Relaxed structures: Fm-3m TiC(100) on P-62m CaAgP(10-10)

10 cells of TiC(100) on 3 of CaAgP(10-10), with [001] along [0001]; the film is strained by −2.9% and −3.5% in the plane and +1.7% along its normal. The learned potential PET-MAD placed the film on the substrate, for up to three pairs of terminations. DFT then relaxed up to 6 Å on each side of the interface, with the rest of the substrate held and the rest of the film rigid, and the same atoms of each slab alone.

The interface (36 Ag, 60 C, 36 Ca, 36 P and 60 Ti atoms), relaxed in r2SCAN+rVV10:
228
Lattice="4.1728 0 0 0 21.012 0 0 0 50.4" pbc="T T F"
P 0.003 0.016 7.397
Ca 4.172 2.828 7.406
P 0.003 7.02 7.397
Ca 4.172 9.832 7.406
P 0.003 14.024 7.397
Ca 4.172 16.836 7.406
Ag 2.088 5.462 7.547
Ag 2.088 12.466 7.547
Ag 2.088 19.47 7.547
Ag 2.083 0.912 8.873
Ag 2.083 7.916 8.873
Ag 2.083 14.92 8.873
P 2.087 3.493 9.277
P 2.087 10.497 9.277
P 2.087 17.501 9.277
Ca 4.172 5.591 9.881
Ca 4.172 12.595 9.881
Ca 4.172 19.599 9.881
Ca 4.172 2.028 10.908
Ca 4.172 9.032 10.908
Ca 4.172 16.036 10.908
P 2.086 -0.001 11.418
P 2.086 7.003 11.418
P 2.086 14.007 11.418
Ag 2.086 4.381 11.887
Ag 2.086 11.385 11.887
Ag 2.086 18.389 11.887
Ag 2.086 1.744 13.41
P 0 3.502 13.41
Ca 0 6.391 13.41
Ag 2.086 8.747 13.41
P 0 10.506 13.41
Ca 0 13.395 13.41
Ag 2.086 15.751 13.41
P 0 17.51 13.41
Ca 0 20.399 13.41
Ag 2.086 4.381 14.933
Ag 2.086 11.385 14.933
Ag 2.086 18.389 14.933
P 2.086 0 15.432
P 2.086 7.004 15.432
P 2.086 14.008 15.432
Ca 0 2.057 15.913
Ca 0 9.061 15.913
Ca 0 16.065 15.913
Ca 0 5.559 16.974
Ca 0 12.563 16.974
Ca 0 19.567 16.974
P 2.086 3.502 17.454
P 2.086 10.506 17.454
P 2.086 17.51 17.454
Ag 2.086 0.879 17.953
Ag 2.086 7.883 17.953
Ag 2.086 14.887 17.953
P 0 0 19.476
Ca 0 2.889 19.476
Ag 2.086 5.245 19.476
P 0 7.004 19.476
Ca 0 9.893 19.476
Ag 2.086 12.249 19.476
P 0 14.008 19.476
Ca 0 16.897 19.476
Ag 2.086 19.253 19.476
Ag 2.086 0.879 20.999
Ag 2.086 7.883 20.999
Ag 2.086 14.887 20.999
P 2.086 3.502 21.498
P 2.086 10.506 21.498
P 2.086 17.51 21.498
Ca 0 5.559 21.978
Ca 0 12.563 21.978
Ca 0 19.567 21.978
Ca 0 2.057 23.04
Ca 0 9.061 23.04
Ca 0 16.065 23.04
P 2.086 0 23.52
P 2.086 7.004 23.52
P 2.086 14.008 23.52
Ag 2.086 4.381 24.019
Ag 2.086 11.385 24.019
Ag 2.086 18.389 24.019
P 0 10.557 25.417
Ag 2.087 1.74 25.509
P 0 3.493 25.457
Ca 4.172 6.361 25.55
Ag 2.086 8.731 25.479
Ca 0 13.452 25.546
Ag 2.087 15.809 25.633
Ca 0.001 20.41 25.578
P 0.001 17.471 25.686
Ag 2.086 11.445 26.888
Ag 2.085 4.424 26.973
Ag 2.088 18.478 26.959
P 2.087 14.04 27.521
P 2.085 6.983 27.577
P 2.088 20.957 27.613
Ca 4.172 9.09 27.826
Ca 4.172 2.152 27.968
Ca 0.002 15.998 28.449
P 2.087 10.498 29.218
Ca 0.001 12.174 29.216
P 2.083 3.479 29.317
Ca 4.167 5.535 29.298
Ca 0.004 19.596 29.324
Ag 2.084 8.139 29.817
Ag 2.09 0.938 29.879
Ag 2.088 14.084 29.908
P 2.093 17.586 30.214
C 0.01 7.017 31.916
C 0.008 11.299 31.949
C 0.008 19.728 31.898
C 2.095 0.809 32.05
Ti 2.096 2.921 32.036
C 2.095 9.125 31.986
Ti 2.094 11.275 31.985
C 2.095 13.405 31.962
C 0.008 15.501 32.013
C 0.009 2.896 32.085
Ti 0.009 9.145 32.07
Ti 0.008 17.596 32.051
C 2.095 17.601 32.062
Ti 2.095 19.735 32.081
Ti 0.008 0.815 32.175
C 2.097 4.986 32.153
Ti 2.096 7.009 32.217
Ti 0.008 13.408 32.177
Ti 2.095 15.509 32.173
Ti 0.01 4.961 32.287
C 0.009 0.78 34.234
C 0.009 9.18 34.192
Ti 0.008 11.278 34.226
C 2.095 11.285 34.188
C 0.008 13.389 34.218
C 2.095 15.496 34.235
C 0.008 17.605 34.206
Ti 2.095 17.612 34.244
C 2.095 19.698 34.202
Ti 2.095 0.795 34.288
Ti 0.009 2.874 34.308
C 2.095 2.876 34.281
C 0.009 4.98 34.313
Ti 2.096 4.967 34.34
Ti 0.009 7.089 34.343
C 2.096 7.086 34.28
Ti 2.095 9.184 34.252
Ti 2.095 13.377 34.297
Ti 0.008 15.5 34.289
Ti 0.008 19.697 34.274
C 2.095 0.773 36.439
C 0.009 7.093 36.443
C 2.095 9.196 36.425
C 0.009 11.289 36.42
Ti 2.095 11.287 36.437
C 2.095 13.389 36.419
C 0.009 15.494 36.429
Ti 0.009 17.595 36.444
C 2.095 17.594 36.431
C 0.009 19.691 36.419
Ti 2.095 19.692 36.45
Ti 0.009 0.774 36.468
C 0.009 2.876 36.458
Ti 2.095 2.875 36.463
Ti 0.009 4.982 36.486
C 2.095 4.984 36.471
Ti 2.095 7.093 36.471
Ti 0.009 9.199 36.451
Ti 0.009 13.386 36.457
Ti 2.095 15.497 36.454
C 0.009 0.782 38.647
Ti 2.095 0.783 38.632
Ti 0.008 2.884 38.632
C 2.096 2.883 38.647
C 0.009 4.985 38.647
Ti 2.095 4.985 38.632
Ti 0.008 7.087 38.632
C 2.096 7.086 38.647
C 0.009 9.187 38.647
Ti 2.095 9.188 38.632
Ti 0.008 11.289 38.632
C 2.096 11.288 38.647
C 0.009 13.389 38.647
Ti 2.095 13.39 38.632
Ti 0.008 15.491 38.632
C 2.096 15.491 38.647
C 0.009 17.592 38.647
Ti 2.095 17.593 38.632
Ti 0.008 19.694 38.632
C 2.096 19.693 38.647
Ti 0.009 0.783 40.806
C 2.095 0.782 40.83
C 0.008 2.883 40.83
Ti 2.096 2.884 40.806
Ti 0.009 4.986 40.806
C 2.095 4.984 40.83
C 0.008 7.086 40.83
Ti 2.096 7.087 40.806
Ti 0.009 9.188 40.806
C 2.095 9.187 40.83
C 0.008 11.288 40.83
Ti 2.096 11.289 40.806
Ti 0.009 13.39 40.806
C 2.095 13.389 40.83
C 0.008 15.49 40.83
Ti 2.096 15.492 40.806
Ti 0.009 17.593 40.806
C 2.095 17.592 40.83
C 0.008 19.693 40.83
Ti 2.096 19.694 40.806
Ti 2.096 0.782 42.933
Ti 0.009 2.884 42.933
Ti 2.096 4.985 42.933
Ti 0.009 7.086 42.933
Ti 2.096 9.187 42.933
Ti 0.009 11.288 42.933
Ti 2.096 13.39 42.933
Ti 0.009 15.491 42.933
Ti 2.096 17.592 42.933
Ti 0.009 19.693 42.933
C 0.01 0.783 43.048
C 2.096 2.884 43.048
C 0.01 4.985 43.048
C 2.096 7.087 43.048
C 0.01 9.188 43.048
C 2.096 11.289 43.048
C 0.01 13.39 43.048
C 2.096 15.491 43.048
C 0.01 17.593 43.048
C 2.096 19.694 43.048

The strained slab of Fm-3m TiC(100) alone (60 C and 60 Ti atoms), relaxed in r2SCAN+rVV10:
120
Lattice="4.1728 0 0 0 21.012 0 0 0 25.6" pbc="T T F"
C 2.096 0.782 7.28
C 0.01 2.884 7.279
C 2.096 4.985 7.28
C 0.01 7.086 7.279
C 2.096 9.187 7.28
C 0.01 11.288 7.279
C 2.096 13.39 7.28
C 0.009 15.491 7.279
C 2.096 17.592 7.28
C 0.01 19.693 7.279
Ti 0.009 0.782 7.39
Ti 2.096 2.883 7.39
Ti 0.009 4.984 7.39
Ti 2.096 7.086 7.39
Ti 0.009 9.187 7.39
Ti 2.096 11.288 7.39
Ti 0.009 13.389 7.39
Ti 2.096 15.49 7.39
Ti 0.009 17.592 7.39
Ti 2.096 19.693 7.39
C 0.009 0.782 9.5
Ti 2.096 0.782 9.538
Ti 0.009 2.883 9.539
C 2.096 2.883 9.5
C 0.009 4.985 9.5
Ti 2.096 4.984 9.538
Ti 0.009 7.086 9.539
C 2.096 7.086 9.501
C 0.009 9.187 9.5
Ti 2.096 9.187 9.538
Ti 0.009 11.288 9.538
C 2.096 11.288 9.5
C 0.009 13.389 9.501
Ti 2.096 13.389 9.538
Ti 0.009 15.49 9.538
C 2.096 15.491 9.5
C 0.009 17.592 9.5
Ti 2.096 17.592 9.538
Ti 0.009 19.693 9.538
C 2.096 19.693 9.5
Ti 0.009 0.782 11.712
C 2.096 0.782 11.695
C 0.009 2.883 11.695
Ti 2.096 2.883 11.712
Ti 0.009 4.984 11.712
C 2.096 4.984 11.695
C 0.009 7.086 11.695
Ti 2.096 7.085 11.712
Ti 0.009 9.187 11.712
C 2.096 9.187 11.695
C 0.009 11.288 11.695
Ti 2.096 11.288 11.712
Ti 0.009 13.389 11.712
C 2.096 13.389 11.695
C 0.009 15.49 11.695
Ti 2.096 15.49 11.712
Ti 0.009 17.591 11.712
C 2.096 17.592 11.695
C 0.009 19.693 11.695
Ti 2.096 19.693 11.712
C 0.01 0.782 13.905
Ti 2.096 0.782 13.89
Ti 0.009 2.884 13.89
C 2.096 2.883 13.905
C 0.01 4.984 13.905
Ti 2.096 4.985 13.89
Ti 0.009 7.086 13.89
C 2.096 7.085 13.905
C 0.01 9.186 13.905
Ti 2.096 9.187 13.89
Ti 0.009 11.288 13.89
C 2.096 11.288 13.905
C 0.01 13.389 13.905
Ti 2.096 13.389 13.89
Ti 0.009 15.491 13.89
C 2.096 15.49 13.905
C 0.01 17.591 13.905
Ti 2.096 17.592 13.89
Ti 0.009 19.693 13.89
C 2.096 19.692 13.905
Ti 0.01 0.783 16.064
C 2.095 0.781 16.088
C 0.009 2.883 16.088
Ti 2.096 2.884 16.064
Ti 0.01 4.985 16.064
C 2.095 4.984 16.088
C 0.009 7.085 16.088
Ti 2.096 7.086 16.064
Ti 0.01 9.187 16.064
C 2.095 9.186 16.088
C 0.009 11.287 16.088
Ti 2.096 11.289 16.064
Ti 0.01 13.39 16.064
C 2.095 13.389 16.088
C 0.009 15.49 16.088
Ti 2.096 15.491 16.064
Ti 0.01 17.592 16.064
C 2.095 17.591 16.088
C 0.009 19.692 16.088
Ti 2.096 19.693 16.064
Ti 2.097 0.782 18.191
Ti 0.01 2.883 18.191
Ti 2.097 4.984 18.191
Ti 0.01 7.085 18.191
Ti 2.097 9.187 18.191
Ti 0.01 11.288 18.191
Ti 2.097 13.389 18.191
Ti 0.01 15.49 18.191
Ti 2.097 17.591 18.191
Ti 0.01 19.693 18.191
C 0.011 0.782 18.306
C 2.097 2.884 18.306
C 0.011 4.985 18.306
C 2.097 7.086 18.306
C 0.011 9.187 18.306
C 2.097 11.288 18.306
C 0.011 13.389 18.306
C 2.097 15.491 18.306
C 0.011 17.592 18.306
C 2.097 19.693 18.306

The interface (36 Ag, 60 C, 36 Ca, 36 P and 60 Ti atoms), relaxed in r2SCAN+rVV10:
228
Lattice="4.1728 0 0 0 21.012 0 0 0 50.4" pbc="T T F"
Ag 2.085 1.207 7.277
Ag 2.085 8.211 7.277
Ag 2.085 15.215 7.277
P 2.087 3.642 7.543
P 2.087 10.646 7.543
P 2.087 17.65 7.543
Ca 0.001 5.488 7.802
Ca 0.001 12.492 7.802
Ca 0.001 19.496 7.802
Ca 4.171 2.212 9.086
Ca 4.171 9.216 9.086
Ca 4.171 16.22 9.086
P 2.086 6.979 9.486
P 2.086 13.983 9.486
P 2.086 20.987 9.486
Ag 2.081 4.417 10.034
Ag 2.081 11.421 10.034
Ag 2.081 18.425 10.034
Ag 2.087 1.753 11.534
Ca 4.172 6.405 11.503
Ag 2.087 8.757 11.534
Ca 4.172 13.409 11.503
Ag 2.087 15.761 11.534
Ca 4.172 20.413 11.503
P 0.002 3.528 11.6
P 0.002 10.532 11.6
P 0.002 17.536 11.6
Ag 2.086 4.381 13.045
Ag 2.086 11.385 13.045
Ag 2.086 18.389 13.045
P 2.086 0 13.544
P 2.086 7.004 13.544
P 2.086 14.008 13.544
Ca 0 2.057 14.025
Ca 0 9.061 14.025
Ca 0 16.065 14.025
Ca 0 5.559 15.086
Ca 0 12.563 15.086
Ca 0 19.567 15.086
P 2.086 3.502 15.566
P 2.086 10.506 15.566
P 2.086 17.51 15.566
Ag 2.086 0.879 16.065
Ag 2.086 7.883 16.065
Ag 2.086 14.887 16.065
P 0 0 17.588
Ca 0 2.889 17.588
Ag 2.086 5.245 17.588
P 0 7.004 17.588
Ca 0 9.893 17.588
Ag 2.086 12.249 17.588
P 0 14.008 17.588
Ca 0 16.897 17.588
Ag 2.086 19.253 17.588
Ag 2.086 0.879 19.111
Ag 2.086 7.883 19.111
Ag 2.086 14.887 19.111
P 2.086 3.502 19.61
P 2.086 10.506 19.61
P 2.086 17.51 19.61
Ca 0 5.559 20.09
Ca 0 12.563 20.09
Ca 0 19.567 20.09
Ca 0 2.057 21.151
Ca 0 9.061 21.151
Ca 0 16.065 21.151
P 2.086 0 21.632
P 2.086 7.004 21.632
P 2.086 14.008 21.632
Ag 2.086 4.381 22.131
Ag 2.086 11.385 22.131
Ag 2.086 18.389 22.131
Ag 2.086 1.744 23.654
P 0 3.502 23.654
Ca 0 6.391 23.654
Ag 2.086 8.747 23.654
P 0 10.506 23.654
Ca 0 13.395 23.654
Ag 2.086 15.751 23.654
P 0 17.51 23.654
Ca 0 20.399 23.654
Ag 2.086 4.375 25.135
Ag 2.086 18.358 25.124
Ag 2.086 11.44 25.224
P 2.086 7.014 25.615
P 2.086 20.987 25.578
P 2.087 14.034 25.787
Ca 0 2.034 26.11
Ca 0 9.052 26.165
Ca 0 16.059 26.223
Ca 0 19.56 27.046
Ca 0 5.533 27.143
Ca 0 12.633 27.381
P 2.086 3.46 27.626
P 2.087 10.556 27.775
P 2.086 17.526 27.77
Ag 2.086 0.915 28.032
Ag 2.086 7.795 28.135
Ag 2.087 14.992 28.692
P 0 0.047 29.315
Ag 2.086 5.232 29.487
Ca 4.172 2.762 29.612
P 4.172 6.931 29.57
Ca 0 9.709 29.597
Ca 0 17.388 29.7
Ag 2.086 19.691 29.714
Ag 2.087 12.145 29.828
P 0.001 14.103 30.168
C 2.088 3.712 31.88
C 0.001 14.196 32.018
Ti 0.001 20.511 32.025
C 0.001 1.632 32.142
C 0.001 9.971 32.065
C 2.088 12.074 32.098
C 2.088 16.316 32.052
C 0.001 18.369 32.095
C 2.087 20.492 32.07
Ti 2.088 1.612 32.226
Ti 0.001 7.85 32.204
C 2.088 7.891 32.184
Ti 0.001 12.052 32.204
Ti 2.088 14.21 32.157
Ti 0.002 3.72 32.344
C 0.002 5.778 32.272
Ti 2.088 5.8 32.27
Ti 2.088 9.964 32.287
Ti 0.001 16.31 32.344
Ti 2.088 18.38 32.282
C 2.088 1.593 34.316
C 2.088 9.993 34.347
C 0.001 12.094 34.304
C 2.088 14.195 34.29
C 2.088 18.402 34.343
C 0.001 20.498 34.316
Ti 0.001 1.577 34.36
C 0.001 3.688 34.381
Ti 0.001 5.795 34.419
C 2.088 5.78 34.379
C 0.001 7.896 34.376
Ti 2.088 7.889 34.404
Ti 0.001 9.98 34.411
Ti 2.088 12.094 34.371
Ti 0.001 14.183 34.379
C 0.001 16.287 34.357
Ti 2.088 16.292 34.425
Ti 0.001 18.423 34.399
Ti 2.088 20.502 34.35
Ti 2.088 3.689 34.472
C 0.001 1.581 36.549
C 2.088 3.684 36.545
C 0.001 10.001 36.541
C 2.088 12.099 36.53
C 0.001 14.191 36.527
C 2.088 16.293 36.538
C 0.001 18.396 36.541
Ti 0.001 20.504 36.55
C 2.088 20.501 36.531
Ti 2.088 1.578 36.566
Ti 0.001 3.681 36.587
C 0.001 5.792 36.575
Ti 2.088 5.794 36.583
Ti 0.001 7.893 36.571
C 2.088 7.894 36.559
Ti 2.088 9.998 36.571
Ti 0.001 12.097 36.562
Ti 2.088 14.191 36.562
Ti 0.001 16.296 36.575
Ti 2.088 18.401 36.568
Ti 0.001 1.588 38.742
Ti 2.087 3.69 38.742
Ti 0.001 5.791 38.742
Ti 2.087 7.892 38.742
Ti 0.001 9.993 38.742
Ti 2.087 12.094 38.742
Ti 0.001 14.196 38.742
Ti 2.087 16.297 38.742
Ti 0.001 18.398 38.742
Ti 2.087 20.499 38.742
C 2.088 1.588 38.756
C 0.002 3.689 38.756
C 2.088 5.79 38.756
C 0.002 7.891 38.756
C 2.088 9.992 38.756
C 0.002 12.094 38.756
C 2.088 14.195 38.756
C 0.002 16.296 38.756
C 2.088 18.397 38.756
C 0.002 20.498 38.756
C 0.001 1.587 40.94
Ti 2.088 1.589 40.916
Ti 0.002 3.69 40.916
C 2.087 3.689 40.94
C 0.001 5.79 40.94
Ti 2.088 5.791 40.916
Ti 0.002 7.892 40.916
C 2.087 7.891 40.94
C 0.001 9.992 40.94
Ti 2.088 9.993 40.916
Ti 0.002 12.095 40.916
C 2.087 12.093 40.94
C 0.001 14.195 40.94
Ti 2.088 14.196 40.916
Ti 0.002 16.297 40.916
C 2.087 16.296 40.94
C 0.001 18.397 40.94
Ti 2.088 18.398 40.916
Ti 0.002 20.5 40.916
C 2.087 20.498 40.94
Ti 0.002 1.588 43.042
Ti 2.089 3.689 43.042
Ti 0.002 5.79 43.042
Ti 2.089 7.891 43.042
Ti 0.002 9.993 43.042
Ti 2.089 12.094 43.042
Ti 0.002 14.195 43.042
Ti 2.089 16.296 43.042
Ti 0.002 18.397 43.042
Ti 2.089 20.499 43.042
C 2.089 1.588 43.157
C 0.002 3.69 43.157
C 2.089 5.791 43.157
C 0.002 7.892 43.157
C 2.089 9.993 43.157
C 0.002 12.094 43.157
C 2.089 14.196 43.157
C 0.002 16.297 43.157
C 2.089 18.398 43.157
C 0.002 20.499 43.157

The interface (36 Ag, 60 C, 36 Ca, 36 P and 60 Ti atoms), relaxed in r2SCAN+rVV10:
228
Lattice="4.1728 0 0 0 21.012 0 0 0 50.4" pbc="T T F"
Ca 4.171 1.841 7.094
Ca 4.171 8.845 7.094
Ca 4.171 15.849 7.094
P 2.083 0.095 7.547
P 2.083 7.099 7.547
P 2.083 14.103 7.547
Ag 2.081 4.626 8.181
Ag 2.081 11.63 8.181
Ag 2.081 18.634 8.181
P 0 3.505 9.472
Ca 4.17 6.436 9.502
P 0 10.509 9.472
Ca 4.17 13.44 9.502
P 0 17.513 9.472
Ca 4.17 20.444 9.502
Ag 2.085 1.779 9.569
Ag 2.085 8.783 9.569
Ag 2.085 15.787 9.569
Ag 2.085 4.391 11.084
Ag 2.085 11.395 11.084
Ag 2.085 18.399 11.084
P 2.085 0.011 11.587
P 2.085 7.015 11.587
P 2.085 14.019 11.587
Ca 0 2.057 12.035
Ca 0 9.061 12.035
Ca 0 16.065 12.035
Ca 0 5.559 13.096
Ca 0 12.563 13.096
Ca 0 19.567 13.096
P 2.086 3.502 13.576
P 2.086 10.506 13.576
P 2.086 17.51 13.576
Ag 2.086 0.879 14.075
Ag 2.086 7.883 14.075
Ag 2.086 14.887 14.075
P 0 0 15.598
Ca 0 2.889 15.598
Ag 2.086 5.245 15.598
P 0 7.004 15.598
Ca 0 9.893 15.598
Ag 2.086 12.249 15.598
P 0 14.008 15.598
Ca 0 16.897 15.598
Ag 2.086 19.253 15.598
Ag 2.086 0.879 17.121
Ag 2.086 7.883 17.121
Ag 2.086 14.887 17.121
P 2.086 3.502 17.62
P 2.086 10.506 17.62
P 2.086 17.51 17.62
Ca 0 5.559 18.1
Ca 0 12.563 18.1
Ca 0 19.567 18.1
Ca 0 2.057 19.162
Ca 0 9.061 19.162
Ca 0 16.065 19.162
P 2.086 0 19.642
P 2.086 7.004 19.642
P 2.086 14.008 19.642
Ag 2.086 4.381 20.141
Ag 2.086 11.385 20.141
Ag 2.086 18.389 20.141
Ag 2.086 1.744 21.664
P 0 3.502 21.664
Ca 0 6.391 21.664
Ag 2.086 8.747 21.664
P 0 10.506 21.664
Ca 0 13.395 21.664
Ag 2.086 15.751 21.664
P 0 17.51 21.664
Ca 0 20.399 21.664
Ag 2.086 4.381 23.187
Ag 2.086 11.385 23.187
Ag 2.086 18.389 23.187
P 2.086 0 23.686
P 2.086 7.004 23.686
P 2.086 14.008 23.686
Ca 0 2.057 24.166
Ca 0 9.061 24.166
Ca 0 16.065 24.166
Ca 0 5.54 25.206
Ca 0.001 12.563 25.229
Ca 4.172 19.53 25.178
P 2.086 3.493 25.649
P 2.087 10.514 25.659
P 2.085 17.466 25.845
Ag 2.085 0.934 26.14
Ag 2.087 7.863 26.155
Ag 2.087 14.873 26.24
Ag 2.086 19.444 27.495
P 4.165 0.012 27.613
Ag 2.087 5.274 27.62
Ca 0.002 2.811 27.731
P 0.001 6.994 27.7
Ca 0.002 9.848 27.704
Ag 2.089 12.275 27.655
P 0.002 14.07 27.751
Ca 4.172 16.85 27.904
Ag 2.084 8.026 29.137
Ag 2.089 14.876 29.445
P 2.086 3.512 29.496
P 2.092 10.535 29.592
Ag 2.12 1.047 29.854
Ca 0.024 19.65 29.939
Ca 4.169 5.353 30.015
Ca 0.005 12.291 29.997
P 2.109 17.489 30.44
C 2.11 0.833 32.123
C 2.11 13.416 32.073
Ti 2.11 2.999 32.254
C 0.024 7.105 32.295
C 2.11 17.6 32.305
C 0.024 19.738 32.315
Ti 0.024 0.864 32.429
C 0.023 2.976 32.364
C 2.112 5.064 32.367
Ti 0.023 9.206 32.41
C 2.11 9.198 32.381
C 0.022 11.327 32.372
Ti 2.108 11.292 32.361
C 0.024 15.501 32.388
Ti 2.11 15.475 32.401
Ti 0.024 17.585 32.37
Ti 2.111 7.121 32.497
Ti 0.023 13.434 32.542
Ti 2.11 19.758 32.453
Ti 0.025 5.045 32.661
C 0.024 0.828 34.504
C 0.024 9.223 34.548
C 2.109 11.334 34.548
C 2.11 15.517 34.533
C 0.024 17.628 34.512
C 2.11 19.737 34.507
Ti 2.11 0.843 34.614
Ti 0.024 2.91 34.59
C 2.11 2.914 34.555
C 0.024 5.025 34.638
C 2.11 7.128 34.588
Ti 2.11 9.229 34.587
Ti 0.023 11.319 34.576
C 0.024 13.426 34.568
Ti 0.024 15.526 34.585
Ti 2.11 17.619 34.551
Ti 0.024 19.735 34.574
Ti 2.111 5.018 34.662
Ti 0.024 7.141 34.656
Ti 2.11 13.414 34.663
C 2.11 0.814 36.727
C 2.11 13.43 36.743
C 2.11 17.631 36.73
C 0.024 19.73 36.738
Ti 0.024 0.813 36.779
C 0.024 2.913 36.768
Ti 2.11 2.916 36.771
Ti 0.024 5.017 36.807
C 2.11 5.018 36.774
C 0.024 7.129 36.768
Ti 2.11 7.13 36.787
Ti 0.024 9.235 36.776
C 2.11 9.232 36.761
C 0.023 11.327 36.765
Ti 2.11 11.321 36.771
Ti 0.024 13.428 36.792
C 0.024 15.533 36.758
Ti 2.11 15.536 36.769
Ti 0.024 17.632 36.751
Ti 2.11 19.73 36.764
C 0.024 0.82 38.965
Ti 2.11 0.821 38.95
Ti 0.023 2.922 38.95
C 2.111 2.921 38.965
C 0.024 5.022 38.965
Ti 2.11 5.023 38.95
Ti 0.023 7.124 38.95
C 2.111 7.123 38.965
C 0.024 9.225 38.965
Ti 2.11 9.225 38.95
Ti 0.023 11.327 38.95
C 2.111 11.326 38.965
C 0.024 13.427 38.965
Ti 2.11 13.428 38.95
Ti 0.023 15.529 38.95
C 2.111 15.528 38.965
C 0.024 17.629 38.965
Ti 2.11 17.63 38.95
Ti 0.023 19.731 38.95
C 2.111 19.731 38.965
Ti 0.024 0.821 41.125
C 2.11 0.82 41.149
C 0.023 2.921 41.149
Ti 2.111 2.922 41.125
Ti 0.024 5.023 41.125
C 2.11 5.022 41.149
C 0.023 7.123 41.149
Ti 2.111 7.125 41.125
Ti 0.024 9.226 41.125
C 2.11 9.225 41.149
C 0.023 11.326 41.149
Ti 2.111 11.327 41.125
Ti 0.024 13.428 41.125
C 2.11 13.427 41.149
C 0.023 15.528 41.149
Ti 2.111 15.529 41.125
Ti 0.024 17.631 41.125
C 2.11 17.629 41.149
C 0.023 19.731 41.149
Ti 2.111 19.732 41.125
Ti 2.111 0.82 43.252
Ti 0.024 2.921 43.252
Ti 2.111 5.022 43.252
Ti 0.024 7.124 43.252
Ti 2.111 9.225 43.252
Ti 0.024 11.326 43.252
Ti 2.111 13.427 43.252
Ti 0.024 15.528 43.252
Ti 2.111 17.63 43.252
Ti 0.024 19.731 43.252
C 0.025 0.821 43.367
C 2.111 2.922 43.367
C 0.025 5.023 43.367
C 2.111 7.124 43.367
C 0.025 9.225 43.367
C 2.111 11.327 43.367
C 0.025 13.428 43.367
C 2.111 15.529 43.367
C 0.025 17.63 43.367
C 2.111 19.731 43.367
